Relaxed surfaces of IrPtO4 (Cmmm)

Miller indices refer to the conventional cell with roughly a = 6.4 Å, b = 6.4 Å, c = 3.2 Å. A slab's termination, or an adsorbate's site, needn't be the most stable one. Unless it was free, the lattice is the bulk crystal's, which may come from another functional.

A (010) slab with OH added as an adsorbate (1 H, 8 Ir, 33 O and 8 Pt atoms, net moment 1.1 μB), relaxed in r2SCAN with the first 24 atoms held:
50
Lattice="6.3575 0 0 0 6.3785 0 0 0 26.3321" pbc="T T F"
O 1.589 0 5.881
O 4.768 0 5.881
Ir 0 0 7.045
Ir 3.179 0 7.045
O 0 1.954 6.971
O 3.179 1.954 6.971
Pt 1.589 3.189 7.039
Pt 4.768 3.189 7.039
O 0 4.424 6.971
O 3.179 4.424 6.971
O 1.589 0 8.269
O 4.768 0 8.269
O 1.589 3.189 9.183
O 4.768 3.189 9.183
Pt 1.589 0 10.265
Pt 4.768 0 10.265
O 0 1.238 10.295
O 3.179 1.238 10.295
O 0 5.141 10.295
O 3.179 5.141 10.295
Ir 0 3.189 10.361
Ir 3.179 3.189 10.361
O 1.589 3.189 11.578
O 4.768 3.189 11.578
O 1.589 0.036 12.262
O 4.768 0.041 12.259
Ir 0.002 0.018 13.478
Ir 3.176 0.018 13.478
O 0 4.446 13.47
O 3.178 4.446 13.471
O 0.001 1.971 13.586
O 3.177 1.971 13.586
Pt 1.589 3.213 13.561
Pt 4.768 3.212 13.559
O 4.768 6.367 14.641
O 1.589 6.355 14.695
O 4.768 3.264 15.545
O 1.589 3.26 15.551
O 3.184 1.283 16.717
O 6.352 1.283 16.718
Pt 4.768 0.043 16.771
Pt 1.589 0.056 16.762
Ir 0 3.239 16.766
Ir 3.179 3.238 16.765
O 3.181 5.191 16.805
O 6.355 5.191 16.806
O 1.589 3.174 17.929
O 4.768 3.218 17.921
O 1.59 0.099 18.701
H 1.589 1.039 18.943

A (010) slab with O2H added as an adsorbate (1 H, 8 Ir, 34 O and 8 Pt atoms, net moment 1.1 μB), relaxed in r2SCAN with the first 24 atoms held:
51
Lattice="6.3575 0 0 0 6.3785 0 0 0 26.3321" pbc="T T F"
O 1.589 0 5.881
O 4.768 0 5.881
Ir 0 0 7.045
Ir 3.179 0 7.045
O 0 1.954 6.971
O 3.179 1.954 6.971
Pt 1.589 3.189 7.039
Pt 4.768 3.189 7.039
O 0 4.424 6.971
O 3.179 4.424 6.971
O 1.589 0 8.269
O 4.768 0 8.269
O 1.589 3.189 9.183
O 4.768 3.189 9.183
Pt 1.589 0 10.265
Pt 4.768 0 10.265
O 0 1.238 10.295
O 3.179 1.238 10.295
O 0 5.141 10.295
O 3.179 5.141 10.295
Ir 0 3.189 10.361
Ir 3.179 3.189 10.361
O 1.589 3.189 11.578
O 4.768 3.189 11.578
O 1.589 0.033 12.261
O 4.768 0.037 12.258
Ir 0.003 0.016 13.477
Ir 3.176 0.017 13.476
O 0 4.445 13.484
O 3.177 4.445 13.483
O 0.001 1.969 13.574
O 3.177 1.97 13.571
Pt 1.588 3.211 13.563
Pt 4.767 3.211 13.559
O 4.767 6.367 14.64
O 1.592 6.357 14.689
O 4.766 3.269 15.547
O 1.582 3.262 15.555
O 3.179 1.27 16.654
O 6.344 1.262 16.687
Pt 1.579 0.03 16.777
Pt 4.759 0.026 16.775
Ir 3.177 3.217 16.764
Ir 6.348 3.211 16.771
O 3.174 5.17 16.857
O 6.341 5.165 16.872
O 1.588 3.143 17.94
O 4.759 3.169 17.924
O 1.449 0.073 18.741
H 2.059 1.774 19.207
O 2.429 0.87 19.319

A (010) slab (8 Ir, 32 O and 8 Pt atoms), relaxed in r2SCAN with the first 24 atoms held:
48
Lattice="6.3575 0 0 0 6.3785 0 0 0 26.3321" pbc="T T F"
O 1.589 0 5.881
O 4.768 0 5.881
Ir 0 0 7.045
Ir 3.179 0 7.045
O 0 1.954 6.971
O 3.179 1.954 6.971
Pt 1.589 3.189 7.039
Pt 4.768 3.189 7.039
O 0 4.424 6.971
O 3.179 4.424 6.971
O 1.589 0 8.269
O 4.768 0 8.269
O 1.589 3.189 9.183
O 4.768 3.189 9.183
Pt 1.589 0 10.265
Pt 4.768 0 10.265
O 0 1.238 10.295
O 3.179 1.238 10.295
O 0 5.141 10.295
O 3.179 5.141 10.295
Ir 0 3.189 10.361
Ir 3.179 3.189 10.361
O 1.589 3.189 11.578
O 4.768 3.189 11.578
O 1.589 0.019 12.254
O 4.768 0.02 12.253
Ir 0 0.008 13.47
Ir 3.178 0.008 13.469
O 0 4.434 13.506
O 3.178 4.435 13.505
O 0 1.96 13.569
O 3.178 1.96 13.568
Pt 1.589 3.199 13.566
Pt 4.768 3.199 13.566
O 1.589 6.366 14.648
O 4.768 6.367 14.648
O 1.588 3.22 15.563
O 4.767 3.22 15.563
Pt 1.588 0.025 16.791
Pt 4.767 0.025 16.79
Ir 3.178 3.214 16.785
Ir 6.356 3.214 16.784
O 3.177 1.26 16.858
O 6.356 1.259 16.859
O 3.178 5.169 16.865
O 6.356 5.168 16.865
O 1.588 3.209 17.946
O 4.767 3.209 17.945
